Relaxed point defects in Sc2TiO5 (Cmc21)

Each is one defect in a periodic cell, named by the atoms that it adds and removes. Nearby atoms may have rearranged, and its site needn't be the most stable one. Unless it was free, the lattice is the bulk crystal's, which may come from another functional.

Ga in place of one Ti atom (GaO50Sc20Ti9, charge -1), relaxed in r2SCAN:
80
Lattice="0 -10.1408 0 0 0 10.2424 -9.6099 -5.0704 0" pbc="T T T"
O -9.608 -12.013 1.347
Ti -7.693 -11.502 1.255
Ti -3.837 -11.501 1.255
Ti -9.606 -6.429 1.26
Ti -5.764 -6.43 1.255
Ti -1.909 -6.433 1.255
O -5.763 -12.018 1.356
O -7.682 -6.942 1.36
O -3.843 -6.947 1.356
O -1.924 -1.872 1.36
O -9.609 -14.832 1.856
O -7.688 -9.768 1.865
O -3.845 -9.765 1.866
O -5.762 -4.694 1.866
O -1.918 -4.698 1.865
O -7.687 -12.459 3.113
O -5.768 -7.393 3.111
O -1.921 -7.389 3.112
O -3.841 -2.323 3.111
O 0.001 -2.329 3.105
Sc -7.695 -8.176 3.204
Sc -3.844 -8.171 3.2
Sc 0.001 -8.201 3.228
Sc -5.765 -3.102 3.2
Sc -1.913 -3.106 3.204
O -9.607 -14.664 4.63
O -3.853 -9.597 4.648
O -5.755 -4.527 4.649
O -7.683 -9.603 4.652
O -1.927 -4.532 4.651
O -5.755 -12.159 5.062
O -9.608 -12.148 5.104
Sc -7.69 -11.544 5.127
Sc -3.835 -11.534 5.122
O -7.689 -7.101 5.07
O -3.851 -7.088 5.06
Sc -5.771 -6.463 5.123
Sc -1.916 -6.474 5.127
Sc -9.608 -6.416 5.146
O -1.918 -2.031 5.07
Ga -9.608 -13.843 6.398
Ti -7.688 -8.785 6.372
Ti -3.819 -8.781 6.371
Ti -5.789 -3.709 6.371
Ti -1.92 -3.715 6.372
O -7.64 -13.324 6.483
O -9.608 -8.298 6.478
O -5.767 -8.255 6.479
O -1.967 -8.253 6.484
O -3.839 -3.184 6.48
O -7.664 -10.518 6.991
O -3.839 -10.521 6.986
O -5.768 -5.45 6.986
O -1.942 -5.448 6.991
O 0 -0.432 7.002
O -9.607 -12.903 8.226
O -7.685 -7.833 8.243
O -1.92 -2.762 8.243
O -5.75 -12.89 8.255
Sc -7.683 -12.119 8.31
Sc -3.833 -12.11 8.314
O -3.854 -7.819 8.256
Sc -9.608 -7.007 8.289
Sc -5.772 -7.04 8.314
Sc -1.921 -7.049 8.31
O -7.685 -10.693 9.773
O -3.839 -10.688 9.775
O -9.604 -5.624 9.786
O -5.763 -5.617 9.775
O -1.916 -5.622 9.773
Sc -9.609 -13.827 10.219
O -7.685 -13.195 10.2
Sc -7.695 -8.752 10.234
Sc -3.847 -8.749 10.238
O -9.608 -8.124 10.22
O -5.77 -8.121 10.207
O -1.923 -8.125 10.2
Sc -5.76 -3.678 10.237
Sc -1.911 -3.682 10.234
O -3.837 -3.051 10.207

Ga in place of one Ti atom (GaO50Sc20Ti9, charge +1), loosely relaxed in r2SCAN:
80
Lattice="0 -10.1408 0 0 0 10.2424 -9.6099 -5.0704 0" pbc="T T T"
Ti -7.622 -11.482 1.229
Ti -3.826 -11.505 1.249
Ti -9.606 -6.457 1.242
Ti -5.777 -6.435 1.249
Ti -1.98 -6.411 1.229
O -9.609 -11.965 1.272
O -5.743 -12.017 1.349
O -3.864 -6.946 1.349
O -7.7 -6.948 1.365
O -1.908 -1.878 1.365
O -9.609 -14.84 1.898
O -7.678 -9.759 1.854
O -3.849 -9.771 1.864
O -5.759 -4.7 1.864
O -1.931 -4.688 1.854
Sc -0.001 -8.073 2.945
O -7.675 -12.433 3.078
O -5.77 -7.407 3.112
O -1.935 -7.364 3.077
O -3.84 -2.336 3.113
O 0 -2.316 3.13
Sc -7.683 -8.199 3.192
Sc -3.855 -8.193 3.185
Sc -5.756 -3.122 3.185
Sc -1.926 -3.128 3.191
O -7.727 -9.641 4.647
O -1.883 -4.57 4.647
O -3.793 -9.597 4.66
O -5.819 -4.526 4.66
O -9.606 -13.822 4.878
O 0.001 -7.242 4.97
O -5.755 -12.169 5.072
Sc -7.625 -11.576 5.127
Sc -3.837 -11.537 5.107
O -7.68 -7.117 5.061
O -3.854 -7.098 5.069
Sc -5.772 -6.466 5.108
Sc -1.983 -6.506 5.127
O -1.929 -2.047 5.062
Sc 0.001 -1.544 5.174
Ti -7.648 -8.814 6.37
Ti -3.807 -8.805 6.395
O -9.609 -8.274 6.429
Ti -5.804 -3.734 6.395
Ti -1.963 -3.743 6.37
O -5.766 -8.289 6.468
O -3.842 -3.221 6.469
O -7.672 -13.32 6.554
O -1.937 -8.25 6.552
Ga -9.608 -13.92 6.79
O -0.001 -0.501 6.896
O -7.679 -10.545 6.971
O -3.827 -10.538 6.985
O -5.782 -5.467 6.985
O -1.931 -5.474 6.97
O -7.699 -7.859 8.225
O -1.907 -2.787 8.224
O -9.608 -12.857 8.321
O -5.733 -12.899 8.255
Sc -7.627 -12.096 8.34
Sc -3.823 -12.121 8.319
O -3.873 -7.829 8.256
Sc -9.608 -7.056 8.314
Sc -5.783 -7.051 8.319
Sc -1.98 -7.026 8.34
O -7.602 -10.67 9.761
O -3.811 -10.698 9.772
O -9.606 -5.61 9.769
O -5.792 -5.627 9.773
O -1.999 -5.6 9.76
O -7.674 -13.19 10.209
Sc -3.859 -8.764 10.236
Sc -7.685 -8.746 10.236
Sc 0 -8.745 10.227
O -5.776 -8.118 10.207
O -1.934 -8.121 10.208
Sc -5.749 -3.694 10.237
Sc -1.924 -3.676 10.236
O -3.832 -3.047 10.207
O 0.001 -3.036 10.213

Ga in place of one Ti atom (GaO50Sc20Ti9, atomic moments summing to 0.8 μB), loosely relaxed in r2SCAN:
80
Lattice="0 -10.1408 0 0 0 10.2424 -9.6099 -5.0704 0" pbc="T T T"
Sc -3.854 -8.75 0.004
Sc -5.753 -3.679 0.003
Ti -7.661 -11.483 1.247
Ti -1.94 -6.413 1.247
O -9.608 -11.992 1.344
Ti -3.831 -11.495 1.259
Ti -9.606 -6.434 1.251
Ti -5.771 -6.424 1.259
O -5.757 -12.009 1.36
O -7.692 -6.936 1.366
O -3.849 -6.938 1.36
O -1.915 -1.866 1.366
O -9.608 -14.824 1.88
O -7.678 -9.751 1.853
O -3.838 -9.76 1.872
O -5.768 -4.689 1.872
O -1.93 -4.681 1.853
Sc -9.608 -13.179 3.141
O -7.687 -12.415 3.118
O -5.759 -7.399 3.116
O -1.92 -7.346 3.118
O -3.849 -2.329 3.116
O 0.001 -2.35 3.1
Sc -7.681 -8.194 3.201
Sc -3.837 -8.172 3.204
Sc -5.771 -3.102 3.204
Sc -1.927 -3.123 3.201
O -9.606 -14.812 4.342
O -7.745 -9.632 4.653
O -3.842 -9.597 4.654
O -1.866 -4.562 4.653
O -5.763 -4.526 4.654
O -9.608 -12.364 5.128
O -5.765 -12.162 5.083
Sc -7.686 -11.572 5.142
Sc -3.84 -11.535 5.121
O -7.672 -7.134 5.069
O -3.841 -7.092 5.083
Sc -9.608 -6.545 5.13
Sc -5.766 -6.464 5.122
Sc -1.92 -6.502 5.142
O -1.934 -2.064 5.07
Ti -7.676 -8.796 6.369
Ti -3.821 -8.796 6.384
Ti -5.786 -3.725 6.384
Ti -1.933 -3.727 6.369
O -7.644 -13.338 6.521
O -9.608 -8.266 6.48
O -5.772 -8.273 6.485
O -1.962 -8.269 6.521
O -3.834 -3.204 6.486
Ga -9.608 -13.755 6.554
O -9.609 -5.436 6.85
O -7.683 -10.531 6.991
O -3.846 -10.533 6.99
O -5.763 -5.461 6.99
O -1.925 -5.461 6.992
O -7.703 -7.807 8.235
O -1.903 -2.735 8.233
O -9.607 -12.855 8.277
O -5.74 -12.894 8.259
Sc -7.648 -12.102 8.336
Sc -3.829 -12.107 8.321
O -3.865 -7.823 8.259
Sc -9.608 -6.97 8.283
Sc -5.778 -7.038 8.321
Sc -1.957 -7.033 8.336
O -7.667 -10.672 9.773
O -3.837 -10.685 9.78
O -9.607 -5.585 9.774
O -5.765 -5.614 9.78
O -1.932 -5.602 9.773
Sc -9.608 -13.793 10.24
O -7.679 -13.18 10.214
Sc -7.696 -8.732 10.227
O -9.609 -8.082 10.193
O -5.774 -8.114 10.21
O -1.928 -8.11 10.214
Sc -1.911 -3.662 10.227
O -3.832 -3.044 10.21

Ga in place of one Ti atom (GaO50Sc20Ti9, charge +1), loosely relaxed in HSE06:
80
Lattice="0 -10.1408 0 0 0 10.2424 -9.6099 -5.0704 0" pbc="T T T"
Ti -7.62 -11.477 1.225
Ti -3.824 -11.5 1.247
Ti -9.606 -6.45 1.24
Ti -5.778 -6.429 1.246
Ti -1.983 -6.407 1.225
O 0 -6.904 1.272
O -5.743 -12.021 1.353
O -7.701 -6.954 1.369
O -3.864 -6.95 1.353
O -1.908 -1.884 1.369
O -7.677 -9.767 1.849
O -1.932 -4.697 1.849
O -3.85 -9.778 1.86
O 0.001 -9.771 1.891
O -5.759 -4.707 1.86
Sc 0.001 -8.072 2.938
O -7.672 -12.436 3.076
O -5.769 -7.409 3.113
O -1.936 -7.366 3.075
O -3.839 -2.338 3.113
O 0.001 -2.318 3.131
Sc -7.682 -8.2 3.191
Sc -3.855 -8.196 3.186
Sc -5.754 -3.125 3.186
Sc -1.928 -3.13 3.191
O -7.71 -9.635 4.654
O -3.794 -9.594 4.667
O -1.898 -4.565 4.654
O -5.817 -4.523 4.667
O -9.607 -13.784 4.875
O 0.001 -7.234 4.945
O -5.748 -12.17 5.068
Sc -7.614 -11.573 5.123
Sc -3.832 -11.537 5.108
O -7.681 -7.127 5.06
O -3.86 -7.099 5.066
Sc -5.776 -6.467 5.109
Sc -1.994 -6.503 5.123
O -1.927 -2.057 5.061
Sc -9.609 -6.647 5.183
Ti -7.646 -8.821 6.37
Ti -3.812 -8.809 6.392
O -9.608 -8.289 6.448
Ti -1.964 -3.751 6.37
Ti -5.799 -3.738 6.392
O -5.77 -8.282 6.474
O -3.837 -3.213 6.474
O -7.655 -13.302 6.552
O -1.954 -8.232 6.551
Ga 0 -8.858 6.787
O 0.001 -0.515 6.887
O -7.678 -10.54 6.967
O -3.832 -10.528 6.984
O -5.777 -5.457 6.984
O -1.931 -5.469 6.967
O -7.699 -7.859 8.229
O -1.908 -2.786 8.229
O -5.729 -12.897 8.255
Sc -7.621 -12.095 8.338
Sc -3.822 -12.117 8.321
O -3.879 -7.828 8.255
O 0 -7.794 8.314
Sc -9.608 -7.06 8.319
Sc -5.785 -7.046 8.321
Sc -1.987 -7.025 8.338
O -7.605 -10.674 9.767
O -3.811 -10.7 9.781
O -9.607 -5.614 9.776
O -5.792 -5.629 9.781
O -1.996 -5.603 9.767
O -7.673 -13.186 10.203
Sc -3.86 -8.764 10.237
Sc -7.684 -8.745 10.238
Sc 0 -8.744 10.224
O -9.609 -8.104 10.217
O -5.776 -8.113 10.206
O -1.935 -8.116 10.203
Sc -5.749 -3.693 10.237
Sc -1.924 -3.674 10.238
O -3.832 -3.044 10.205

Ga in place of one Ti atom (GaO50Sc20Ti9, atomic moments summing to 0.8 μB), loosely relaxed in HSE06:
80
Lattice="0 -10.1408 0 0 0 10.2424 -9.6099 -5.0704 0" pbc="T T T"
Sc -3.856 -8.747 0.004
Sc -5.751 -3.676 0.004
Ti -7.66 -11.478 1.243
Ti -9.605 -6.426 1.243
Ti -1.941 -6.408 1.243
O -9.609 -11.998 1.335
Ti -3.829 -11.489 1.258
Ti -5.771 -6.418 1.258
O -5.758 -12.014 1.366
O -7.692 -6.941 1.369
O -3.849 -6.943 1.366
O -1.914 -1.871 1.369
O -9.608 -14.828 1.855
O -7.684 -9.76 1.852
O -3.841 -9.767 1.872
O -5.764 -4.696 1.872
O -1.923 -4.689 1.852
O -7.688 -12.426 3.114
Sc 0.001 -8.115 3.125
O -9.608 -7.419 3.102
O -5.763 -7.401 3.118
O -1.919 -7.354 3.115
O -3.843 -2.33 3.118
Sc -7.684 -8.196 3.201
Sc -3.842 -8.174 3.206
Sc -5.766 -3.104 3.206
Sc -1.924 -3.126 3.201
O -9.607 -14.849 4.281
O -7.733 -9.632 4.662
O -3.836 -9.592 4.666
O -1.874 -4.562 4.663
O -5.77 -4.521 4.666
O -5.762 -12.16 5.075
Sc -7.685 -11.579 5.14
Sc -3.837 -11.535 5.122
O 0 -7.321 5.121
O -7.676 -7.141 5.069
O -3.846 -7.09 5.074
Sc -9.608 -6.556 5.135
Sc -5.769 -6.464 5.122
Sc -1.923 -6.508 5.14
O -1.931 -2.071 5.07
Ti -7.674 -8.804 6.367
Ti -3.827 -8.797 6.385
Ti -5.781 -3.726 6.385
Ti -1.935 -3.734 6.368
O -7.625 -13.318 6.53
O -9.608 -8.273 6.489
O -5.774 -8.266 6.488
O -1.983 -8.247 6.531
O -3.832 -3.196 6.488
Ga 0 -8.681 6.584
O 0 -0.368 6.846
O -7.677 -10.525 6.985
O -3.84 -10.522 6.987
O -5.767 -5.451 6.988
O -1.931 -5.455 6.986
O -7.701 -7.809 8.235
O -1.905 -2.738 8.234
O -5.733 -12.887 8.264
O -9.609 -12.837 8.284
Sc -7.638 -12.093 8.339
Sc -3.824 -12.103 8.324
O -3.874 -7.818 8.265
Sc -9.607 -6.972 8.278
Sc -5.782 -7.032 8.324
Sc -1.968 -7.022 8.339
O -7.658 -10.67 9.78
O -3.834 -10.687 9.792
O -9.605 -5.59 9.769
O -5.766 -5.616 9.791
O -1.943 -5.599 9.78
Sc -9.609 -13.794 10.233
O -7.674 -13.175 10.206
Sc -7.696 -8.729 10.23
O -9.608 -8.076 10.196
O -5.776 -8.109 10.211
O -1.932 -8.104 10.207
Sc -1.91 -3.658 10.23
O -3.83 -3.04 10.211

Ga in place of one Ti atom (GaO50Sc20Ti9, charge -1), loosely relaxed in HSE06:
80
Lattice="0 -10.1408 0 0 0 10.2424 -9.6099 -5.0704 0" pbc="T T T"
O -9.608 -12.017 1.35
Ti -7.693 -11.496 1.251
Ti -3.837 -11.496 1.251
Ti -9.605 -6.426 1.257
Ti -5.764 -6.425 1.251
Ti -1.908 -6.425 1.251
O -5.764 -12.024 1.36
O -3.843 -6.953 1.36
O -7.681 -6.949 1.364
O -1.926 -1.88 1.364
O -9.608 -14.842 1.853
O -7.69 -9.773 1.861
O -3.845 -9.771 1.862
O -5.762 -4.701 1.863
O -1.917 -4.702 1.862
O -7.685 -12.462 3.109
O -9.608 -7.405 3.1
O -5.767 -7.394 3.109
O -1.92 -7.392 3.109
O -3.839 -2.323 3.109
Sc -9.608 -13.277 3.228
Sc -7.694 -8.177 3.207
Sc -3.843 -8.174 3.203
Sc -5.765 -3.104 3.203
Sc -1.913 -3.108 3.207
O -9.607 -14.665 4.626
O -7.683 -9.599 4.656
O -3.852 -9.595 4.652
O -5.756 -4.524 4.653
O -1.926 -4.529 4.656
O -5.756 -12.162 5.062
Sc -7.692 -11.543 5.126
Sc -3.836 -11.533 5.123
O -7.688 -7.106 5.07
O -3.852 -7.092 5.06
O 0.001 -7.074 5.096
Sc -5.771 -6.462 5.123
Sc -1.916 -6.472 5.126
Sc -9.608 -6.415 5.144
O -1.92 -2.035 5.071
Ga -9.609 -13.854 6.395
Ti -7.688 -8.791 6.367
Ti -3.82 -8.787 6.365
Ti -5.787 -3.716 6.366
Ti -1.92 -3.721 6.367
O -7.629 -13.311 6.488
O -9.608 -8.292 6.484
O -5.769 -8.246 6.484
O -1.978 -8.241 6.488
O -3.836 -3.176 6.484
O -7.668 -10.511 6.988
O -3.84 -10.515 6.984
O -5.766 -5.444 6.984
O -1.939 -5.441 6.988
O 0 -0.44 7.004
O -9.609 -12.896 8.23
O -7.684 -7.831 8.241
O -1.922 -2.759 8.24
O -5.752 -12.889 8.253
Sc -7.683 -12.115 8.312
Sc -3.835 -12.106 8.315
O -3.856 -7.819 8.253
Sc -9.608 -7.007 8.293
Sc -5.772 -7.035 8.315
Sc -1.924 -7.045 8.311
O -7.687 -10.694 9.779
O -3.838 -10.69 9.781
O -9.605 -5.629 9.792
O -5.763 -5.619 9.781
O -1.915 -5.624 9.778
Sc -9.608 -13.83 10.222
O -7.685 -13.191 10.199
Sc -7.695 -8.752 10.233
Sc -3.846 -8.748 10.237
O -9.608 -8.123 10.221
O -5.769 -8.116 10.205
O -1.921 -8.12 10.199
Sc -5.76 -3.678 10.237
Sc -1.911 -3.683 10.233
O -3.836 -3.047 10.205
